Relaxed surfaces of V4N3 (I4/mmm)

Miller indices refer to the conventional cell with roughly a = 4.1 Å, c = 8.0 Å. A slab's termination, or an adsorbate's site, needn't be the most stable one. Unless it was free, the lattice is the bulk crystal's, which may come from another functional.

A (100) slab (36 N and 48 V atoms, net moment 0.8 μB), relaxed in r2SCAN:
84
Lattice="7.9724 0 0 0 8.1539 0 0 0 24.7524" pbc="T T F"
N 1.926 0 7.122
N 3.983 2.031 7.091
N 1.924 4.071 7.09
N 6.046 4.077 7.122
N 3.99 6.108 7.091
N 6.048 8.148 7.09
V 3.965 4.07 7.282
V 4.007 8.147 7.282
V 7.969 0.001 7.412
V 2.11 2.037 7.42
V 5.867 2.039 7.412
V 0.004 4.078 7.412
V 2.106 6.116 7.412
V 5.862 6.114 7.42
V 2.02 4.059 9.233
V 5.953 8.136 9.233
V 0.004 2.036 9.287
N 1.997 2.023 9.336
V 3.984 2.024 9.253
N 5.977 2.021 9.332
N 0.004 4.072 9.33
V 5.96 4.055 9.26
N 1.995 6.098 9.332
V 3.988 6.101 9.253
N 5.975 6.1 9.336
V 7.969 6.113 9.287
V 2.012 8.132 9.26
N 7.968 8.149 9.33
N 1.994 0.019 11.317
N 5.986 0.023 11.317
N 3.985 2.034 11.324
N 1.986 4.1 11.317
N 5.978 4.096 11.317
N 3.987 6.111 11.324
V 0.011 0.011 11.385
V 1.978 2.079 11.406
V 5.986 2.056 11.413
V 3.99 4.071 11.353
V 7.962 4.088 11.385
V 1.986 6.133 11.413
V 5.995 6.156 11.406
V 3.982 8.148 11.353
V 2.009 4.028 13.346
V 5.972 4.051 13.339
V 2 8.128 13.339
V 5.964 8.105 13.346
N 2 2.007 13.436
V 3.997 2.019 13.367
N 5.981 2.01 13.436
V 7.968 2.035 13.399
N 0.001 4.073 13.428
V 0.004 6.112 13.399
N 1.992 6.087 13.436
V 3.976 6.096 13.367
N 5.972 6.084 13.436
N 7.971 8.15 13.428
N 1.991 0.009 15.421
N 5.983 0.006 15.416
N 3.982 2.034 15.423
N 1.989 4.083 15.416
N 5.981 4.086 15.421
N 3.991 6.111 15.423
V 7.971 0.006 15.499
V 1.966 2.048 15.52
V 5.999 2.052 15.492
V 0.002 4.083 15.499
V 3.982 4.071 15.466
V 1.974 6.129 15.492
V 6.006 6.125 15.52
V 3.99 8.148 15.466
V 3.983 2.029 17.341
V 1.876 4.07 17.332
V 6.092 4.068 17.34
V 3.99 6.106 17.341
V 1.881 8.145 17.34
V 6.096 8.147 17.332
V 0.021 2.037 17.47
V 7.951 6.114 17.47
N 5.912 2.029 17.63
N 2.06 6.106 17.63
N 2.062 2.035 17.662
N 0.003 4.076 17.661
N 5.91 6.112 17.662
N 7.969 8.153 17.661

A (001) slab (18 N and 24 V atoms), relaxed in r2SCAN with the first 14 atoms held:
42
Lattice="5.7674 0 0 0 5.7639 0 0 0 24.5698" pbc="T T F"
V 0 0 11.266
N 1.442 1.441 11.311
N 4.326 1.441 11.311
V 2.884 2.882 11.266
N 1.442 4.323 11.311
N 4.326 4.323 11.311
V 2.884 0 11.355
V 0 2.882 11.355
N 0 0 13.304
V 1.442 1.441 13.304
V 4.326 1.441 13.304
N 2.884 2.882 13.304
V 1.442 4.323 13.304
V 4.326 4.323 13.304
N 1.442 1.441 7.221
N 4.326 1.441 7.221
N 1.442 4.323 7.221
N 4.326 4.323 7.221
V 2.884 0 7.403
V 0 2.882 7.403
V 0 0 7.496
V 2.884 2.882 7.496
N 2.884 0 9.345
V 1.442 1.441 9.282
V 4.326 1.441 9.282
N 0 2.882 9.345
V 1.442 4.323 9.282
V 4.326 4.323 9.282
N 1.442 1.441 15.29
N 4.326 1.441 15.29
N 1.442 4.323 15.29
N 4.326 4.323 15.29
V 0 0 15.386
V 2.884 0 15.371
V 0 2.882 15.371
V 2.884 2.882 15.386
V 1.442 1.441 17.163
V 4.326 1.441 17.163
V 1.442 4.323 17.163
V 4.326 4.323 17.163
N 2.884 0 17.472
N 0 2.882 17.472
